Relaxed structures from a DFT study of TiCl4 adsorbed on fluorinated rutile SnO2(110), with 4.7 terminal F and 4.7 bridging F per nm²

They can include metastable forms and reference structures, such as a clean host or a free molecule. Learned potentials proposed many of the starting structures, and made any amorphous part.

A slab (Cl4F24O84Sn48Ti), relaxed in r2SCAN+rVV10 with the first 78 atoms held:
161
Lattice="11.7086 0 0 4.0184 10.9974 0 0 0 35" pbc="T T F"
F 2.622 1.834 5.001
F 5.241 3.667 5.001
F 7.865 5.499 5.001
F 10.487 7.33 5.001
F 13.108 9.16 5.001
F 4.019 10.996 5
F 7.162 0.92 5.77
F 9.783 2.751 5.77
F 12.404 4.586 5.769
F 3.317 6.419 5.77
F 5.939 8.251 5.77
F 8.559 10.085 5.769
Sn 11.705 0.003 6.897
Sn 2.618 1.837 6.897
Sn 5.239 3.67 6.898
Sn 7.86 5.502 6.898
Sn 10.481 7.336 6.897
Sn 13.102 9.168 6.897
O 9.626 0.186 7.003
O 4.697 1.655 7.011
O 12.247 2.019 7.004
O 7.318 3.487 7.01
O 3.159 3.853 7.006
O 9.939 5.321 7.011
O 5.781 5.686 7.006
O 12.559 7.154 7.012
O 8.402 7.519 7.005
O 3.473 8.987 7.01
O 11.023 9.352 7.005
O 6.094 10.82 7.011
Sn 5.851 0.004 7.1
Sn 8.472 1.837 7.101
Sn 11.093 3.67 7.098
Sn 13.714 5.503 7.1
Sn 4.627 7.336 7.1
Sn 7.248 9.169 7.099
O 7.161 0.921 8.353
O 9.782 2.755 8.352
O 12.402 4.587 8.352
O 3.316 6.42 8.352
O 5.937 8.254 8.352
O 8.558 10.087 8.352
O 11.704 0.006 8.982
O 2.617 1.838 8.983
O 5.239 3.671 8.984
O 7.86 5.503 8.984
O 10.481 7.336 8.983
O 13.102 9.17 8.983
Sn 1.308 0.92 10.277
Sn 3.929 2.753 10.277
Sn 6.55 4.586 10.278
Sn 9.171 6.419 10.278
Sn 11.792 8.252 10.277
Sn 14.413 10.085 10.277
O 9.217 0.771 10.363
Sn 7.162 0.921 10.416
O 5.106 1.071 10.364
O 11.839 2.604 10.364
Sn 9.783 2.753 10.415
O 7.727 2.903 10.363
O 2.751 4.437 10.364
Sn 12.404 4.586 10.414
O 10.348 4.736 10.364
O 5.373 6.27 10.362
Sn 3.317 6.42 10.415
O 12.969 6.569 10.362
O 7.994 8.103 10.363
Sn 5.938 8.252 10.415
O 3.882 8.402 10.363
O 10.614 9.936 10.362
Sn 8.559 10.085 10.415
O 6.503 10.235 10.362
O 11.706 0.004 11.594
O 2.618 1.837 11.595
O 5.239 3.671 11.595
O 7.86 5.504 11.595
O 10.482 7.336 11.595
O 13.102 9.169 11.594
O 7.157 0.916 12.441
O 9.789 2.757 12.44
O 12.414 4.593 12.451
O 3.315 6.413 12.455
O 5.945 8.252 12.455
O 8.55 10.078 12.451
Sn 2.62 1.839 13.615
Sn 5.241 3.668 13.632
Sn 7.862 5.5 13.632
Sn 10.48 7.334 13.615
O 9.644 0.162 13.653
O 4.677 1.685 13.669
Sn 8.473 1.837 13.735
O 12.269 1.975 13.708
O 7.297 3.518 13.669
Sn 11.101 3.67 13.745
O 3.187 3.822 13.682
O 9.918 5.35 13.669
O 5.808 5.648 13.688
O 12.54 7.192 13.724
O 8.422 7.483 13.681
O 3.456 9.011 13.658
Sn 13.12 9.177 13.675
O 11.058 9.316 13.708
O 6.065 10.852 13.724
Sn 9.867 10.995 13.746
Sn 15.71 10.989 13.675
Sn 2.01 5.505 13.787
Sn 4.63 7.332 13.764
Sn 7.245 9.165 13.787
O 7.153 0.936 15.027
O 9.771 2.767 15.027
O 12.402 4.555 15.056
O 3.331 6.423 15.07
O 5.93 8.24 15.07
O 8.589 10.076 15.057
O 2.656 1.858 15.665
O 5.257 3.657 15.699
O 7.866 5.482 15.699
O 10.449 7.307 15.665
O 13.168 9.223 15.76
O 15.651 10.959 15.76
Sn 1.34 0.9 16.839
Sn 11.8 8.214 16.839
O 9.224 0.762 16.991
O 11.842 2.548 17.041
Sn 3.944 2.753 16.958
O 2.786 4.391 17.04
Sn 6.542 4.598 16.961
Sn 9.166 6.405 16.958
O 12.938 6.534 16.951
O 8.025 8.055 17.041
O 10.666 9.914 17.041
O 6.547 10.252 16.951
Sn 7.165 0.918 17.077
O 5.118 1.104 17.082
Sn 9.784 2.75 17.077
O 7.705 2.935 17.05
Sn 12.418 4.553 17.144
O 10.312 4.737 17.082
O 5.389 6.247 17.057
O 3.852 8.444 17.137
Sn 8.586 10.06 17.145
Sn 3.302 6.428 17.157
Sn 5.935 8.269 17.157
Sn 14.399 10.105 17.299
F 2.626 1.817 18.228
F 10.498 7.321 18.228
F 5.239 3.674 18.285
F 7.857 5.505 18.285
F 13.002 8.834 18.292
F 4.364 10.981 18.292
F 7.343 0.988 19.046
F 9.657 2.605 19.046
F 12.368 4.533 19.043
F 8.622 10.101 19.044
F 3.266 6.37 19.053
F 6.001 8.283 19.053
Cl 13.966 10.724 19.86
Ti 8.591 1.67 20.658
Cl 7.32 3.487 20.671
Cl 7.448 0.381 21.987
Cl 10.194 2.302 21.987

A slab (Cl4F24O84Sn48Ti), relaxed in r2SCAN+rVV10 with the first 78 atoms held:
161
Lattice="11.7086 0 0 4.0184 10.9974 0 0 0 35" pbc="T T F"
F 2.622 1.834 5.001
F 5.241 3.667 5.001
F 7.865 5.499 5.001
F 10.487 7.33 5.001
F 13.108 9.16 5.001
F 4.019 10.996 5
F 7.162 0.92 5.77
F 9.783 2.751 5.77
F 12.404 4.586 5.769
F 3.317 6.419 5.77
F 5.939 8.251 5.77
F 8.559 10.085 5.769
Sn 11.705 0.003 6.897
Sn 2.618 1.837 6.897
Sn 5.239 3.67 6.898
Sn 7.86 5.502 6.898
Sn 10.481 7.336 6.897
Sn 13.102 9.168 6.897
O 9.626 0.186 7.003
O 4.697 1.655 7.011
O 12.247 2.019 7.004
O 7.318 3.487 7.01
O 3.159 3.853 7.006
O 9.939 5.321 7.011
O 5.781 5.686 7.006
O 12.559 7.154 7.012
O 8.402 7.519 7.005
O 3.473 8.987 7.01
O 11.023 9.352 7.005
O 6.094 10.82 7.011
Sn 5.851 0.004 7.1
Sn 8.472 1.837 7.101
Sn 11.093 3.67 7.098
Sn 13.714 5.503 7.1
Sn 4.627 7.336 7.1
Sn 7.248 9.169 7.099
O 7.161 0.921 8.353
O 9.782 2.755 8.352
O 12.402 4.587 8.352
O 3.316 6.42 8.352
O 5.937 8.254 8.352
O 8.558 10.087 8.352
O 11.704 0.006 8.982
O 2.617 1.838 8.983
O 5.239 3.671 8.984
O 7.86 5.503 8.984
O 10.481 7.336 8.983
O 13.102 9.17 8.983
Sn 1.308 0.92 10.277
Sn 3.929 2.753 10.277
Sn 6.55 4.586 10.278
Sn 9.171 6.419 10.278
Sn 11.792 8.252 10.277
Sn 14.413 10.085 10.277
O 9.217 0.771 10.363
Sn 7.162 0.921 10.416
O 5.106 1.071 10.364
O 11.839 2.604 10.364
Sn 9.783 2.753 10.415
O 7.727 2.903 10.363
O 2.751 4.437 10.364
Sn 12.404 4.586 10.414
O 10.348 4.736 10.364
O 5.373 6.27 10.362
Sn 3.317 6.42 10.415
O 12.969 6.569 10.362
O 7.994 8.103 10.363
Sn 5.938 8.252 10.415
O 3.882 8.402 10.363
O 10.614 9.936 10.362
Sn 8.559 10.085 10.415
O 6.503 10.235 10.362
O 11.706 0.004 11.594
O 2.618 1.837 11.595
O 5.239 3.671 11.595
O 7.86 5.504 11.595
O 10.482 7.336 11.595
O 13.102 9.169 11.594
O 7.161 0.92 12.45
O 9.786 2.756 12.452
O 12.405 4.588 12.453
O 3.316 6.42 12.453
O 5.939 8.253 12.454
O 8.556 10.084 12.454
Sn 11.704 0.003 13.636
Sn 2.618 1.837 13.63
Sn 5.241 3.671 13.635
Sn 7.859 5.502 13.636
Sn 10.482 7.336 13.63
Sn 13.104 9.17 13.635
O 9.649 0.156 13.677
O 4.675 1.688 13.684
O 12.271 1.986 13.687
O 7.296 3.519 13.678
O 3.185 3.819 13.689
O 9.915 5.354 13.687
O 5.804 5.653 13.683
O 12.538 7.188 13.689
O 8.425 7.485 13.689
O 3.45 9.02 13.682
O 11.047 9.319 13.683
O 6.07 10.852 13.689
Sn 5.85 0.004 13.764
Sn 8.473 1.838 13.761
Sn 11.095 3.671 13.77
Sn 13.716 5.504 13.772
Sn 4.628 7.336 13.771
Sn 7.247 9.168 13.775
O 7.163 0.922 15.056
O 9.779 2.751 15.062
O 12.403 4.586 15.061
O 3.319 6.421 15.065
O 5.936 8.252 15.067
O 8.563 10.088 15.066
O 11.691 0.005 15.701
O 2.626 1.829 15.691
O 5.254 3.665 15.699
O 7.856 5.489 15.702
O 10.476 7.346 15.691
O 13.103 9.184 15.699
Sn 1.308 0.919 16.942
Sn 3.926 2.756 16.94
Sn 9.169 6.421 16.942
Sn 11.794 8.25 16.94
O 11.864 2.571 17.028
O 2.771 4.405 17.027
Sn 6.549 4.585 16.977
O 10.326 4.771 17.028
O 5.396 6.237 17.047
O 12.945 6.599 17.027
O 8.017 8.073 17.034
O 3.859 8.435 17.046
Sn 14.411 10.085 16.977
O 6.483 10.267 17.034
O 9.23 0.74 17.066
Sn 7.162 0.921 17.13
O 5.095 1.106 17.058
Sn 9.789 2.758 17.142
O 7.702 2.925 17.066
Sn 12.405 4.587 17.148
O 10.645 9.914 17.058
Sn 8.558 10.085 17.149
Sn 3.316 6.419 17.152
Sn 5.937 8.252 17.154
F 0.015 0.006 18.278
F 2.62 1.836 18.269
F 5.205 3.677 18.275
F 7.868 5.519 18.279
F 10.481 7.339 18.269
F 13.098 9.135 18.274
F 9.823 2.782 19.039
F 12.403 4.586 19.044
F 3.308 6.413 19.047
F 5.947 8.259 19.05
F 8.565 10.089 19.046
F 7.146 0.908 19.071
Cl 9.508 0.105 20.622
Cl 7.2 3.4 20.624
Ti 7.767 1.341 21.259
Cl 6.025 0.12 21.71
Cl 8.468 1.832 23.259
